Relaxed point defects in Ca3Al2Cu2S2O5 (I4/mmm)

Each is one defect in a periodic cell, named by the atoms that it adds and removes. Nearby atoms may have rearranged, and its site needn't be the most stable one. Unless it was free, the lattice is the bulk crystal's, which may come from another functional.

Ca in place of one S atom (Al18Ca28Cu18O45S17, charge -3, atomic moments summing to 0.4 μB), relaxed in r2SCAN:
126
Lattice="11.1223 0 0 0 11.1223 0 5.5612 5.5612 12.7978" pbc="T T T"
O 11.09 0.038 0.004
O 7.425 0.067 0.02
Ca 1.885 1.863 0.027
O 7.577 3.526 0.027
O 3.671 3.643 0.017
O 11.042 3.695 0.02
O 7.49 7.475 0.017
O 3.549 7.561 0.001
Ca 9.261 9.239 0.014
O 3.774 11.009 -0.001
Ca 9.303 1.816 0.079
Al 3.704 7.414 1.733
Al 3.701 3.695 1.77
Al 7.438 3.679 1.764
Al 11.119 3.716 1.793
Al 7.428 7.424 1.768
Al 11.138 7.383 1.751
Al 3.733 11.101 1.753
Al 7.404 11.119 1.793
Al 11.135 11.108 1.802
O 7.42 5.545 1.947
O 5.557 7.405 1.947
O 11.139 9.233 1.911
O 1.885 11.107 1.92
O 3.701 1.834 2.036
O 11.127 1.857 2.028
O 1.85 3.706 2.038
O 5.577 3.7 1.961
O 3.717 5.565 1.955
O 11.121 5.558 2.032
O 9.288 7.418 2.044
O 5.558 11.118 2.026
O 9.265 11.115 2.024
O 7.409 1.844 2.082
O 9.269 3.706 2.082
O 1.865 7.381 2.067
O 3.735 9.25 2.066
O 7.416 9.271 2.053
Ca 1.895 9.22 3.317
Ca 9.254 1.86 3.449
Ca 5.565 5.556 3.431
Ca 1.824 1.825 3.539
Ca 5.545 1.866 3.453
Ca 1.859 5.575 3.48
Ca 9.252 5.571 3.451
Ca 5.546 9.26 3.481
Ca 9.305 9.292 3.531
S 3.789 3.788 4.714
S 7.331 7.332 4.716
S 11.022 3.923 4.753
S 7.194 11.219 4.754
S 7.399 3.72 4.852
S 3.73 7.391 4.874
S 11.251 7.526 4.873
S 3.602 10.986 4.864
Cu 9.214 11.35 5.745
Ca 11.95 10.337 5.819
Cu 10.832 13.027 5.754
Cu 12.978 3.768 6.002
Cu 9.209 7.168 6.02
Cu 7.404 9.271 6.003
Cu 3.933 13.011 6.012
Cu 5.596 3.714 6.367
Cu 7.379 5.515 6.368
Cu 3.712 5.555 6.359
Cu 11.155 5.589 6.384
Cu 5.583 7.423 6.358
Cu 5.548 11.084 6.402
Cu 9.248 3.679 6.475
Cu 12.987 7.421 6.451
Cu 3.713 9.254 6.452
Cu 7.47 12.983 6.461
Cu 9.667 9.343 6.615
Cu 12.862 12.643 6.616
S 12.999 5.442 7.822
S 9.267 5.64 7.831
S 5.68 9.241 7.826
S 5.482 12.972 7.825
S 5.566 5.551 7.876
S 13.041 9.204 7.998
S 9.225 13.018 8.054
S 9.313 9.257 8.681
S 12.982 12.911 8.687
Ca 7.438 7.406 9.325
Ca 11.153 7.394 9.316
Ca 14.847 7.393 9.262
Ca 7.439 11.12 9.288
Ca 14.847 11.089 9.313
Ca 7.416 14.825 9.258
Ca 11.125 14.802 9.29
Ca 14.833 14.799 9.319
Ca 11.117 11.123 9.455
O 11.145 5.537 10.716
O 14.846 5.549 10.721
O 5.567 7.398 10.718
O 13.004 7.377 10.703
O 14.861 9.24 10.705
O 5.582 11.093 10.71
O 7.395 12.981 10.695
O 9.26 14.845 10.697
O 7.415 5.543 10.771
O 5.575 14.826 10.778
O 9.284 7.344 10.904
O 7.384 9.238 10.898
O 14.898 12.955 10.896
O 13.002 14.859 10.884
Al 9.288 5.53 11.045
Al 5.559 5.563 11.036
Al 9.274 9.233 11.03
O 11.183 9.233 10.98
O 9.256 11.15 10.971
O 13.007 11.06 11.003
Al 5.589 12.951 11.043
Al 9.234 13.007 11.043
O 11.091 12.985 10.983
Al 13.006 12.968 11.031
Al 12.997 5.559 11.05
Al 5.559 9.244 11.052
Al 13.032 9.208 11.075
Ca 11.115 7.436 12.767
Ca 7.464 11.084 12.752
Ca 11.137 11.097 12.753
Ca 14.803 11.129 12.769
O 5.664 12.895 12.795
Ca 11.155 14.779 12.754
Ca 7.385 14.856 12.756

Ca in place of one S atom (Al18Ca28Cu18O45S17, charge -5, atomic moments summing to 0.4 μB), relaxed in r2SCAN:
126
Lattice="11.1223 0 0 0 11.1223 0 5.5612 5.5612 12.7978" pbc="T T T"
O 7.355 0.039 0.015
O 11.014 0.272 0.009
O 7.457 3.612 0.013
O 10.904 3.602 0.021
O 3.846 3.749 0.016
O 11.029 7.266 0.012
Ca 9.204 1.835 0.068
Al 3.805 7.385 1.725
Al 7.417 7.432 1.735
O 11.166 9.311 1.663
Al 3.799 11.135 1.715
Al 3.767 3.734 1.758
Al 7.422 3.712 1.77
Al 11.102 3.705 1.77
O 1.946 7.405 1.766
Al 11.138 7.415 1.772
Al 7.392 11.129 1.781
O 1.94 11.158 1.845
Al 11.137 11.167 1.763
O 1.882 3.726 1.939
O 3.766 1.875 2.011
O 11.137 5.533 1.959
O 7.448 5.569 1.983
O 9.247 7.461 1.981
O 3.81 9.26 1.978
O 7.422 9.288 2.049
O 9.254 11.151 2.025
O 7.419 1.86 2.053
O 11.147 1.888 2.125
O 5.605 3.734 2.104
O 9.248 3.711 2.093
O 3.75 5.562 2.092
O 5.614 7.41 2.097
O 5.579 11.138 2.149
Ca 1.949 9.246 3.142
Ca 1.901 1.877 3.435
Ca 1.868 5.606 3.447
Ca 9.298 5.615 3.439
Ca 5.58 1.882 3.472
Ca 9.278 1.869 3.486
Ca 5.61 5.595 3.498
Ca 5.585 9.251 3.514
Ca 9.331 9.341 3.461
S 11.321 7.632 4.21
S 11.048 4.016 4.803
S 3.744 7.42 4.839
S 7.291 11.246 4.82
S 7.469 3.74 4.911
S 3.818 3.754 4.867
S 7.413 7.352 4.911
S 3.61 11.066 4.973
Ca 11.984 10.323 5.653
Cu 11.191 12.984 5.655
Cu 9.501 7.34 5.774
Cu 7.716 9.351 5.942
Cu 9.346 11.477 5.968
Cu 12.93 3.775 6.081
Cu 4.471 13.21 6.249
Cu 9.232 3.033 6.303
Cu 5.759 4.214 6.282
Cu 5.549 10.835 6.279
Cu 13.338 12.522 6.3
Cu 8.101 5.418 6.363
Cu 3.553 5.687 6.354
Cu 5.625 7.319 6.438
Cu 3.657 9.09 6.439
Cu 7.085 12.942 6.433
Cu 10.694 5.386 6.649
Cu 11.75 7.577 6.663
Cu 9.934 9.334 6.78
S 12.917 5.448 7.826
S 5.598 9.232 7.882
S 12.976 9.166 7.901
S 5.495 5.55 8.02
S 5.559 12.948 8.151
S 9.137 12.948 8.252
S 9.134 5.439 8.384
S 12.994 12.898 8.442
S 9.072 9.222 8.697
Ca 14.755 7.375 9.237
Ca 11.03 7.384 9.297
Ca 11.072 11.092 9.283
Ca 14.802 11.059 9.284
Ca 11.102 14.76 9.263
Ca 14.788 14.816 9.313
Ca 7.378 7.346 9.354
Ca 7.369 11.103 9.377
Ca 7.37 14.792 9.382
O 5.515 7.403 10.637
O 11.13 5.508 10.714
O 12.932 7.375 10.746
O 14.793 9.209 10.692
O 14.79 5.553 10.758
O 11.154 9.255 10.839
O 5.51 11.061 10.771
O 11.121 12.94 10.785
O 14.842 12.959 10.838
O 12.968 14.831 10.838
O 7.372 5.542 10.947
O 9.233 11.128 10.91
O 12.989 11.065 10.897
O 7.365 12.955 10.936
O 5.524 14.838 10.92
O 9.235 14.787 10.914
Al 9.275 5.519 11.018
Al 12.953 5.542 11.036
O 9.254 7.368 10.99
Al 12.98 9.22 11.037
Al 9.245 9.254 11.025
Al 9.271 12.949 11.023
Al 12.985 12.947 10.955
Al 5.5 5.595 11.071
Al 5.495 9.213 11.064
O 7.341 9.227 11.064
Al 5.519 12.928 11.072
Ca 11.139 11.113 12.625
Ca 11.09 7.427 12.671
Ca 7.41 14.793 12.704
Ca 11.124 14.779 12.652
Ca 7.448 7.405 12.771
Ca 7.429 11.128 12.786
Ca 14.811 11.138 12.783
O 9.461 12.93 12.792
O 12.948 13.001 12.77
Ca 14.848 14.758 12.794
O 9.473 16.638 12.786

Ca in place of one Al atom (Al17Ca28Cu18O45S18, charge -1), loosely relaxed in r2SCAN:
126
Lattice="11.1223 0 0 0 11.1223 0 5.5612 5.5612 12.7978" pbc="T T T"
Ca 1.857 1.859 0.024
Ca 9.263 1.86 0.027
Al 3.745 3.745 1.732
Al 7.374 3.748 1.73
Al 3.746 7.376 1.729
Al 7.373 7.373 1.728
Al 11.122 3.801 1.761
Al 11.12 7.321 1.76
Al 3.799 11.121 1.761
Al 7.324 11.119 1.761
O 7.348 1.909 1.941
O 9.214 3.778 1.947
O 1.908 7.345 1.945
O 9.212 7.34 1.941
O 7.344 9.212 1.946
O 3.774 1.906 1.951
O 1.906 3.773 1.953
O 3.778 9.215 1.952
O 5.559 3.743 2.087
O 3.745 5.56 2.08
O 7.374 5.561 2.089
O 5.559 7.376 2.086
Ca 11.116 11.11 2.065
O 11.118 2.12 2.246
O 11.123 5.561 2.171
O 5.562 11.123 2.164
O 11.121 8.987 2.283
O 2.122 11.122 2.255
O 8.99 11.124 2.286
Ca 1.918 1.92 3.513
Ca 5.562 1.894 3.519
Ca 9.199 1.925 3.518
Ca 1.894 5.562 3.519
Ca 5.559 5.561 3.539
Ca 9.227 5.561 3.52
Ca 1.924 9.198 3.513
Ca 5.561 9.227 3.519
Ca 9.194 9.193 3.514
S 3.713 3.715 4.928
S 7.405 3.715 4.93
S 3.713 7.406 4.93
S 7.405 7.406 4.93
S 11.12 3.737 4.959
S 11.12 7.378 4.966
S 3.739 11.123 4.959
S 7.377 11.122 4.966
S 11.123 11.125 4.954
Cu 5.557 3.708 6.427
Cu 9.261 3.714 6.419
Cu 12.982 3.712 6.419
Cu 3.708 5.558 6.429
Cu 7.412 5.559 6.429
Cu 11.122 5.557 6.432
Cu 5.558 7.414 6.43
Cu 9.258 7.408 6.423
Cu 12.984 7.409 6.423
Cu 3.713 9.263 6.418
Cu 7.408 9.26 6.421
Cu 11.121 9.259 6.374
Cu 5.557 11.123 6.432
Cu 9.259 11.123 6.373
Cu 12.983 11.124 6.381
Cu 3.712 12.982 6.419
Cu 7.408 12.984 6.423
Cu 11.123 12.985 6.382
S 5.562 5.561 7.911
S 9.253 5.56 7.925
S 12.987 5.56 7.924
S 5.561 9.256 7.924
S 9.26 9.262 7.899
S 12.983 9.261 7.9
S 5.56 12.988 7.925
S 9.26 12.983 7.901
S 12.983 12.984 7.902
Ca 11.12 7.412 9.249
Ca 7.412 11.121 9.248
Ca 11.119 11.12 9.203
Ca 14.832 11.121 9.249
Ca 11.12 14.835 9.249
Ca 7.42 7.421 9.283
Ca 14.822 7.424 9.282
Ca 7.419 14.825 9.279
Ca 14.822 14.823 9.275
O 7.427 5.56 10.723
O 11.123 5.561 10.693
O 14.812 5.559 10.703
O 5.559 7.432 10.714
O 11.12 9.272 10.66
O 5.561 11.123 10.686
O 9.27 11.122 10.664
O 12.97 11.122 10.654
O 11.12 12.974 10.654
O 5.558 14.814 10.719
O 9.275 7.423 10.763
O 12.966 7.426 10.765
O 7.424 9.277 10.764
O 14.819 9.279 10.768
O 7.425 12.971 10.765
O 14.818 12.97 10.772
O 9.273 14.822 10.766
O 12.969 14.819 10.77
Al 5.556 5.564 10.979
Al 9.28 5.563 11.007
Al 12.964 5.564 11.005
Al 5.561 9.282 11.007
Al 9.283 9.282 10.975
Al 12.959 9.285 10.974
Al 5.561 12.962 11.005
Al 9.285 12.96 10.971
Al 12.955 12.956 10.971
O 5.542 5.568 12.723
O 12.879 9.369 12.749
Ca 11.117 11.12 12.742
O 9.362 12.891 12.747
O 12.877 12.879 12.746
O 9.318 5.559 12.782
O 12.941 5.559 12.782
Ca 11.124 7.472 12.761
O 5.564 9.325 12.782
O 9.359 9.357 12.75
Ca 7.472 11.121 12.756
Ca 14.771 11.12 12.757
O 5.564 12.929 12.781
Ca 7.433 14.811 12.79
Ca 11.122 14.774 12.758
Ca 14.808 14.807 12.768

Cu in place of one O atom (Al18Ca27Cu19O44S18, charge +1), relaxed in r2SCAN:
126
Lattice="11.1223 0 0 0 11.1223 0 5.5612 5.5612 12.7978" pbc="T T T"
Ca 5.515 1.855 0.027
Ca 5.583 5.531 0.093
Ca 5.585 9.3 0.091
Al 11.208 3.966 1.734
Al 11.208 10.864 1.735
Al 7.458 3.648 1.77
Al 3.701 3.711 1.766
Al 3.753 7.416 1.765
Al 7.43 7.414 1.767
Al 11.131 7.416 1.768
Al 3.702 11.119 1.767
Al 7.458 11.184 1.77
Cu 10.417 1.853 1.924
O 3.668 1.854 2.043
O 5.568 3.673 1.995
O 7.441 5.509 2.005
O 3.764 5.562 2.032
O 1.908 7.416 1.967
O 9.242 7.416 2.013
O 3.765 9.269 2.035
O 7.441 9.321 2.003
O 5.57 11.158 1.996
O 9.337 3.638 2.106
O 1.864 3.757 2.082
O 5.607 7.414 2.106
O 1.865 11.073 2.079
O 9.335 11.191 2.107
O 7.439 1.855 2.224
O 11.127 5.662 2.225
O 11.127 9.169 2.225
Ca 1.817 1.854 3.503
Ca 5.516 1.854 3.531
Ca 5.588 5.54 3.52
Ca 5.589 9.29 3.52
Ca 1.908 5.604 3.553
Ca 9.252 5.571 3.553
Ca 1.907 9.226 3.552
Ca 9.25 9.259 3.553
Ca 9.047 1.854 3.962
S 3.697 3.715 4.896
S 11.098 3.699 4.947
S 3.726 7.413 4.909
S 7.429 7.413 4.898
S 3.698 11.114 4.894
S 11.096 11.134 4.947
S 7.365 3.746 4.981
S 11.134 7.415 4.956
S 7.363 11.083 4.982
Cu 5.503 3.706 6.434
Cu 12.963 3.716 6.39
Cu 3.71 5.557 6.401
Cu 7.414 5.583 6.443
Cu 11.127 5.569 6.412
Cu 5.573 7.41 6.382
Cu 9.258 7.41 6.415
Cu 12.995 7.411 6.423
Cu 7.412 9.238 6.44
Cu 3.708 9.271 6.393
Cu 11.123 9.26 6.405
Cu 5.505 11.119 6.441
Cu 12.961 11.111 6.384
Cu 3.658 12.97 6.369
Cu 9.266 3.742 6.468
Cu 9.265 11.092 6.467
Cu 7.369 12.975 6.474
Cu 11.13 12.981 6.451
S 5.56 5.582 7.911
S 9.27 5.576 7.929
S 12.986 5.553 7.908
S 5.558 9.245 7.91
S 9.268 9.254 7.926
S 12.985 9.274 7.905
S 5.529 12.977 7.891
S 9.253 12.976 7.902
S 12.986 12.974 7.907
Ca 14.851 7.416 9.196
Ca 7.431 11.136 9.244
Ca 14.812 11.127 9.241
Ca 7.431 14.816 9.244
Ca 14.812 14.824 9.243
Ca 7.4 7.415 9.287
Ca 11.118 7.416 9.257
Ca 11.129 11.102 9.262
Ca 11.13 14.849 9.262
O 5.557 11.173 10.61
O 11.141 12.976 10.625
O 5.557 14.78 10.61
O 7.412 5.538 10.726
O 11.123 5.586 10.748
O 14.852 5.566 10.743
O 9.244 7.415 10.741
O 13.013 7.416 10.657
O 7.412 9.292 10.722
O 14.853 9.266 10.743
O 9.281 11.12 10.749
O 9.282 14.833 10.746
O 11.122 9.245 10.751
O 12.979 11.103 10.781
O 7.455 12.977 10.819
O 14.794 12.976 10.792
O 12.978 14.849 10.785
O 5.58 7.416 10.944
Al 5.584 5.486 11.018
Al 9.277 5.562 11.003
Al 12.954 5.564 10.995
Al 5.585 9.345 11.017
Al 9.275 9.269 11.003
Al 12.954 9.267 10.995
Al 5.561 12.976 10.986
Al 9.341 12.976 10.995
Al 12.935 12.975 11.005
Ca 14.73 7.415 12.381
Ca 7.447 7.415 12.718
Ca 7.513 11.2 12.678
Ca 14.786 11.182 12.68
Ca 7.512 14.754 12.676
Ca 14.784 14.77 12.682
O 9.24 5.574 12.785
O 13.016 5.678 12.784
O 13.016 9.156 12.784
O 9.236 9.255 12.785
O 5.607 9.633 12.774
O 9.41 12.978 12.78
O 12.894 12.974 12.787
O 16.667 12.976 12.78
O 5.603 16.319 12.775

Cu in place of one O atom (Al18Ca27Cu19O44S18, charge +3), loosely relaxed in r2SCAN:
126
Lattice="11.1223 0 0 0 11.1223 0 5.5612 5.5612 12.7978" pbc="T T T"
Ca 5.549 5.543 0.054
Ca 5.55 9.288 0.053
Al 11.203 3.994 1.689
Al 11.147 7.415 1.746
Al 11.204 10.836 1.687
Al 3.676 3.658 1.764
Al 7.418 3.66 1.758
Al 3.714 7.415 1.769
Al 7.45 7.415 1.773
Al 3.677 11.173 1.765
Al 7.418 11.17 1.759
Cu 9.658 1.853 1.948
O 5.58 3.649 1.963
O 3.704 5.505 2.03
O 7.481 5.485 2.03
O 1.903 7.415 2.026
O 3.704 9.325 2.03
O 7.48 9.344 2.027
O 5.58 11.181 1.963
O 3.691 1.855 2.135
O 1.743 3.575 2.118
O 9.472 3.645 2.111
O 11.151 5.659 2.133
O 5.59 7.415 2.068
O 9.262 7.416 2.05
O 11.151 9.172 2.133
O 9.469 11.181 2.103
O 1.743 11.256 2.116
O 7.553 1.855 2.288
Ca 5.573 5.537 3.51
Ca 5.575 9.296 3.51
Ca 5.548 1.852 3.553
Ca 1.896 5.588 3.558
Ca 9.28 5.603 3.578
Ca 1.895 9.243 3.558
Ca 9.279 9.23 3.578
Ca 1.903 1.853 3.681
Ca 9.102 12.978 4.325
S 3.713 3.715 4.917
S 3.728 7.416 4.893
S 7.426 7.415 4.891
S 11.143 7.415 4.934
S 3.71 11.116 4.917
S 11.115 3.693 4.971
S 7.37 3.758 5.004
S 7.37 11.079 5
S 11.113 11.136 4.97
Cu 12.984 3.722 6.421
Cu 3.713 5.572 6.389
Cu 7.418 5.605 6.437
Cu 11.147 5.591 6.416
Cu 5.571 7.415 6.366
Cu 9.273 7.414 6.394
Cu 13.005 7.411 6.405
Cu 7.416 9.231 6.433
Cu 11.145 9.235 6.422
Cu 3.712 9.261 6.388
Cu 12.982 11.098 6.423
Cu 3.69 12.975 6.401
Cu 5.511 3.716 6.456
Cu 9.289 3.783 6.538
Cu 9.286 11.046 6.533
Cu 5.511 11.115 6.458
Cu 7.321 12.976 6.545
Cu 11.179 12.972 6.543
S 5.564 5.573 7.901
S 9.287 5.591 7.938
S 12.983 5.553 7.904
S 9.285 9.239 7.938
S 5.563 9.257 7.902
S 12.982 9.272 7.906
S 5.519 12.978 7.945
S 9.255 12.975 7.889
S 13.005 12.974 7.937
Ca 14.843 7.416 9.117
Ca 7.418 7.417 9.218
Ca 11.13 7.416 9.248
Ca 7.428 11.125 9.234
Ca 14.821 11.118 9.236
Ca 7.429 14.826 9.234
Ca 14.819 14.832 9.237
Ca 11.138 11.098 9.275
Ca 11.138 14.853 9.276
O 7.423 5.55 10.697
O 14.851 5.563 10.702
O 9.256 7.415 10.734
O 13.01 7.415 10.651
O 7.422 9.281 10.698
O 14.852 9.267 10.701
O 5.568 11.142 10.708
O 11.138 12.975 10.663
O 5.568 14.809 10.706
O 11.127 5.586 10.801
O 5.578 7.415 10.753
O 11.128 9.245 10.804
O 9.281 11.117 10.763
O 12.985 11.105 10.792
O 7.449 12.976 10.778
O 14.81 12.975 10.775
O 9.281 14.835 10.762
O 12.984 14.846 10.795
Al 5.591 5.527 10.954
Al 9.273 5.566 10.996
Al 12.967 5.563 10.996
Al 5.591 9.303 10.956
Al 9.273 9.264 10.996
Al 12.968 9.267 10.996
Al 5.564 12.976 10.981
Al 9.33 12.976 10.991
Al 12.943 12.975 11.005
Ca 14.807 7.414 12.212
Ca 7.449 7.414 12.584
Ca 7.504 11.192 12.6
Ca 14.778 11.18 12.617
Ca 7.504 14.76 12.599
Ca 14.778 14.772 12.617
Ca 11.075 7.415 12.711
O 9.182 5.611 12.787
O 13.088 5.69 12.789
O 13.093 9.141 12.789
O 9.18 9.219 12.786
O 5.608 9.319 12.76
O 5.564 12.976 12.769
O 9.353 12.976 12.783
O 12.942 12.974 12.794
O 5.61 16.632 12.758

Cu in place of one O atom (Al18Ca27Cu19O44S18, charge -1), loosely relaxed in r2SCAN:
126
Lattice="11.1223 0 0 0 11.1223 0 5.5612 5.5612 12.7978" pbc="T T T"
Ca 1.911 1.947 0.001
O 9.242 3.829 1.644
Al 3.745 3.721 1.721
Al 7.383 3.718 1.716
O 1.893 3.814 1.719
Al 11.132 4.094 1.669
Al 11.122 7.498 1.736
Al 11.123 10.888 1.727
Al 3.761 7.424 1.755
Al 7.366 7.415 1.754
Al 3.736 11.115 1.755
Al 7.396 11.125 1.758
O 3.736 5.564 2.042
O 1.914 7.463 1.953
O 9.209 7.457 1.965
O 3.793 9.269 2.036
O 7.335 9.269 2.012
O 3.664 1.87 2.07
O 7.471 1.881 2.102
O 5.56 3.69 2.142
O 7.388 5.556 2.058
O 11.127 5.778 2.136
O 5.564 7.382 2.145
O 1.901 11.025 2.059
O 9.222 11.029 2.096
O 5.567 11.189 2.111
Cu 11.061 1.951 2.269
O 11.122 9.193 2.325
Ca 5.558 1.876 3.533
Ca 5.562 5.543 3.545
Ca 1.868 5.564 3.512
Ca 9.253 5.569 3.508
Ca 1.916 9.228 3.549
Ca 5.567 9.265 3.519
Ca 9.208 9.222 3.554
Ca 2.048 1.738 3.706
Ca 9.037 1.711 3.782
S 11.087 3.475 3.951
S 3.703 7.396 4.933
S 7.417 7.395 4.939
S 3.638 3.713 4.976
S 7.47 3.714 4.99
S 11.124 7.32 5.012
S 3.741 11.078 4.982
S 7.362 11.058 5.008
S 11.118 11.159 5.023
Cu 5.55 3.716 6.409
Cu 11.122 5.442 6.447
Cu 3.668 5.529 6.447
Cu 5.555 7.383 6.415
Cu 9.276 7.358 6.447
Cu 12.972 7.364 6.448
Cu 3.706 9.222 6.449
Cu 11.124 9.238 6.377
Cu 3.664 13.003 6.443
Cu 9.456 3.72 6.543
Cu 12.788 3.718 6.526
Cu 7.448 5.53 6.454
Cu 7.414 9.207 6.473
Cu 5.546 11.11 6.497
Cu 9.273 11.114 6.466
Cu 12.966 11.122 6.451
Cu 7.434 13.002 6.462
Cu 11.124 13.087 6.514
S 5.559 5.581 7.917
S 9.256 9.248 7.92
S 12.994 9.255 7.917
S 5.552 12.982 7.88
S 9.192 5.613 8.032
S 13.052 5.613 8.029
S 5.555 9.225 7.959
S 9.21 12.932 7.99
S 13.03 12.935 7.993
Ca 11.122 7.394 9.214
Ca 11.121 11.125 9.217
Ca 11.124 14.859 9.176
Ca 7.388 7.405 9.332
Ca 14.857 7.411 9.33
Ca 7.431 11.132 9.261
Ca 14.812 11.129 9.26
Ca 7.427 14.831 9.25
Ca 14.813 14.831 9.251
O 5.559 14.793 10.55
O 11.118 9.25 10.575
O 5.56 11.182 10.571
O 11.124 12.995 10.637
O 11.125 5.579 10.726
O 12.987 7.424 10.74
O 7.399 5.543 10.8
O 14.844 5.55 10.787
O 9.258 7.418 10.756
O 7.433 9.288 10.762
O 14.818 9.291 10.802
O 9.292 11.122 10.765
O 12.951 11.116 10.758
O 7.446 12.984 10.814
O 14.798 12.98 10.805
O 9.281 14.841 10.766
O 12.964 14.842 10.789
Al 9.268 5.571 10.994
Al 12.978 5.577 10.994
O 5.562 7.422 10.99
Al 9.306 9.271 10.97
Al 12.931 9.271 10.973
Al 5.569 9.35 11.015
Al 5.561 12.995 10.983
Al 9.307 12.98 10.976
Al 12.939 12.973 10.977
Al 5.559 5.486 11.074
Ca 11.112 7.398 12.667
O 9.466 9.248 12.745
O 12.746 9.236 12.745
O 5.604 9.698 12.722
Ca 11.121 11.127 12.744
Ca 7.52 11.175 12.742
Ca 14.751 11.165 12.724
Ca 7.515 14.781 12.706
Ca 11.129 14.848 12.683
Ca 14.726 14.772 12.705
O 9.33 5.583 12.781
O 12.933 5.617 12.783
Ca 14.758 7.507 12.769
O 9.403 12.979 12.768
O 12.851 12.955 12.768
O 5.553 13.071 12.763
O 16.674 16.186 12.79

Cu in place of one O atom (Al18Ca27Cu19O44S18, charge +2, atomic moments summing to 0.6 μB), loosely relaxed in r2SCAN:
126
Lattice="11.1223 0 0 0 11.1223 0 5.5612 5.5612 12.7978" pbc="T T T"
Ca 5.58 5.531 0.084
Ca 5.581 9.3 0.082
Al 11.205 4.012 1.728
Al 11.204 10.817 1.728
Al 7.458 3.638 1.766
Al 3.688 3.692 1.765
Al 3.739 7.415 1.763
Al 7.446 7.414 1.768
Al 11.131 7.415 1.76
Al 3.688 11.138 1.766
Al 7.458 11.194 1.766
Cu 10.284 1.851 1.922
O 5.573 3.663 1.972
O 3.739 5.542 2.034
O 7.471 5.485 2.012
O 1.905 7.415 1.972
O 9.246 7.415 2.038
O 3.739 9.289 2.035
O 7.471 9.345 2.008
O 5.574 11.168 1.972
O 3.669 1.854 2.07
O 9.411 3.607 2.119
O 1.81 3.689 2.101
O 5.61 7.415 2.088
O 1.81 11.141 2.099
O 9.409 11.221 2.119
O 11.132 5.674 2.216
O 11.132 9.156 2.216
O 7.477 1.855 2.251
Ca 5.524 1.854 3.531
Ca 5.587 5.534 3.513
Ca 5.588 9.297 3.511
Ca 1.859 1.854 3.587
Ca 1.91 5.607 3.564
Ca 9.256 5.587 3.576
Ca 1.91 9.223 3.564
Ca 9.254 9.244 3.576
Ca 9.032 1.855 4.053
S 3.699 3.713 4.9
S 11.098 3.689 4.945
S 3.728 7.415 4.901
S 7.424 7.414 4.898
S 3.699 11.116 4.898
S 11.096 11.142 4.944
S 7.364 3.749 4.988
S 11.135 7.414 4.958
S 7.363 11.081 4.986
Cu 5.502 3.706 6.442
Cu 12.963 3.718 6.396
Cu 3.71 5.563 6.396
Cu 7.414 5.588 6.446
Cu 11.129 5.572 6.414
Cu 5.571 7.412 6.377
Cu 9.256 7.411 6.415
Cu 12.998 7.411 6.421
Cu 7.411 9.237 6.441
Cu 3.708 9.268 6.39
Cu 11.125 9.256 6.409
Cu 5.503 11.119 6.447
Cu 12.96 11.107 6.39
Cu 3.662 12.97 6.379
Cu 9.27 3.749 6.484
Cu 9.268 11.083 6.485
Cu 7.361 12.972 6.492
Cu 11.132 12.977 6.478
S 5.558 5.578 7.909
S 9.275 5.576 7.932
S 12.982 5.55 7.904
S 5.557 9.25 7.909
S 9.273 9.253 7.93
S 12.98 9.277 7.902
S 5.526 12.977 7.907
S 9.251 12.977 7.905
S 12.985 12.974 7.912
Ca 14.848 7.416 9.169
Ca 7.426 11.135 9.24
Ca 14.815 11.125 9.235
Ca 7.427 14.817 9.241
Ca 14.814 14.827 9.237
Ca 7.402 7.416 9.262
Ca 11.119 7.416 9.257
Ca 11.131 11.102 9.266
Ca 11.133 14.85 9.266
O 5.557 11.162 10.649
O 11.143 12.976 10.636
O 5.557 14.79 10.649
O 7.413 5.543 10.718
O 14.851 5.567 10.728
O 9.242 7.416 10.747
O 13.011 7.416 10.651
O 7.413 9.289 10.716
O 14.852 9.265 10.728
O 9.28 14.833 10.749
O 11.123 5.587 10.773
O 11.122 9.245 10.775
O 9.28 11.121 10.751
O 12.981 11.102 10.788
O 7.451 12.977 10.813
O 14.796 12.976 10.777
O 12.98 14.85 10.793
O 5.581 7.416 10.897
Al 5.583 5.502 10.998
Al 9.276 5.559 10.999
Al 12.957 5.565 10.993
Al 5.584 9.329 10.998
Al 9.274 9.272 11.001
Al 12.957 9.267 10.993
Al 5.559 12.976 10.984
Al 9.341 12.977 10.992
Al 12.936 12.975 11.003
Ca 14.738 7.415 12.324
Ca 7.47 7.415 12.64
Ca 7.514 11.2 12.639
Ca 14.779 11.18 12.639
Ca 7.514 14.754 12.637
Ca 14.778 14.771 12.64
O 9.208 5.583 12.786
O 13.051 5.69 12.784
Ca 11.076 7.416 12.793
O 13.052 9.143 12.784
O 9.206 9.248 12.786
O 5.603 9.53 12.778
O 9.398 12.978 12.78
O 12.919 12.973 12.789
O 16.656 12.976 12.777
O 5.6 16.422 12.777
